Relaxed structures: In0.5625Ga0.4375As/In0.75Al0.25As0.5P0.5 on In0.625Al0.375As(001)

Each layer is strained to the substrate's lattice, and an alloy is one quasirandom cell.

Bulk In0.75Al0.25As0.5P0.5, strained in its (001) plane (4 Al, 8 As, 12 In and 8 P atoms), relaxed in r2SCAN+rVV10:
32
Lattice="8.3835 0 0 0 8.3835 0 0 0 11.6226" pbc="T T T"
In 8.357 0.058 0.702
In 8.307 4.124 0.747
Al 4.215 0.019 0.767
In 4.256 4.173 0.805
As 2.185 0.016 2.142
As 6.194 0.115 2.24
As 2.081 4.18 2.227
P 6.289 4.073 2.324
Al 6.25 2.13 3.714
In 2.11 6.31 3.714
In 6.278 6.257 3.661
In 2.148 2.079 3.755
P 8.274 2.101 4.999
P 8.37 6.284 5.091
P 4.314 2.112 5.189
As 4.213 6.278 5.288
In 8.317 0.023 6.466
Al 4.261 0.073 6.508
In 8.367 4.169 6.511
Al 4.215 4.123 6.557
As 2.185 0.028 7.844
P 6.193 0.017 7.879
P 2.2 4.161 7.866
P 6.187 4.175 7.898
In 6.23 6.299 9.323
In 2.1 2.127 9.407
In 6.274 2.085 9.367
In 2.153 6.254 9.36
P 8.364 2.109 10.815
As 8.361 6.267 10.84
As 4.202 2.008 10.962
As 4.218 6.374 10.992

A superlattice of the two layers (6 Al, 36 As, 11 Ga, 31 In and 12 P atoms), relaxed in r2SCAN:
96
Lattice="8.3835 0 0 0 8.3835 0 0 0 35.022" pbc="T T T"
In 8.344 4.182 0.725
In 8.325 0.012 0.812
In 4.245 0.055 0.845
Ga 4.236 4.149 0.798
As 2.175 4.234 2.158
As 6.214 4.175 2.28
As 2.085 8.316 2.323
As 6.295 0.015 2.468
Ga 2.111 6.221 3.632
In 2.098 2.142 3.745
Ga 6.281 2.157 3.74
Ga 6.273 6.227 3.692
As 0.01 6.177 5.015
As 4.181 6.189 5.036
As 4.3 2.187 5.181
As 8.272 2.193 5.176
Ga 4.222 4.232 6.54
Ga 8.352 4.233 6.54
In 4.225 8.336 6.563
In 8.344 8.33 6.569
As 2.097 4.198 7.843
As 6.285 4.302 7.956
As 2.103 0.004 8.064
As 6.272 8.274 8.178
In 2.117 2.173 9.519
In 6.271 2.163 9.526
In 2.116 6.22 9.514
Ga 6.273 6.22 9.517
As 8.279 6.24 10.924
As 4.3 6.161 11
As 0.007 2.124 11.054
As 4.19 2.219 11.131
In 4.223 8.338 12.491
In 8.347 8.33 12.499
Ga 4.229 4.237 12.55
In 8.348 4.231 12.591
As 2.213 4.321 13.98
As 2.097 8.251 14.01
As 6.171 4.201 14.086
As 6.281 8.375 14.1
In 2.137 2.099 15.396
Ga 6.241 2.089 15.428
Ga 2.14 6.283 15.481
Ga 6.253 6.294 15.455
As 8.285 2.121 16.777
As 8.365 6.257 16.777
As 4.286 1.997 16.906
As 4.221 6.379 16.889
Al 4.238 0.005 18.343
In 8.336 0.01 18.315
In 4.266 4.184 18.362
In 8.296 4.175 18.385
As 2.196 0.012 19.714
As 2.102 4.186 19.813
As 6.184 0.095 19.858
P 6.266 4.087 19.937
In 2.151 2.076 21.335
Al 6.245 2.132 21.314
In 2.127 6.315 21.309
In 6.264 6.255 21.292
P 8.277 2.101 22.592
P 8.38 6.285 22.688
P 4.309 2.111 22.791
As 4.204 6.279 22.913
In 8.319 0.024 24.07
Al 4.259 0.078 24.119
In 8.372 4.17 24.111
Al 4.211 4.119 24.17
As 2.185 0.031 25.456
P 6.192 0.019 25.485
P 2.2 4.162 25.481
P 6.188 4.176 25.504
In 6.228 6.301 26.935
In 2.102 2.128 27.02
In 6.27 2.086 26.977
In 2.158 6.258 26.975
P 8.363 2.103 28.42
As 8.361 6.276 28.451
As 4.202 2.013 28.581
As 4.22 6.373 28.618
In 8.36 0.064 29.946
Al 4.212 0.025 30.013
In 8.308 4.122 29.963
In 4.257 4.171 30.062
As 2.186 0.026 31.398
As 6.193 0.132 31.482
As 2.062 4.181 31.464
P 6.314 4.068 31.562
In 6.308 6.266 32.875
In 2.128 2.094 33.012
Al 6.266 2.139 32.976
In 2.081 6.308 32.957
P 8.271 2.068 34.3
P 4.31 2.194 34.412
P 8.355 6.32 34.363
As 4.228 6.202 34.46
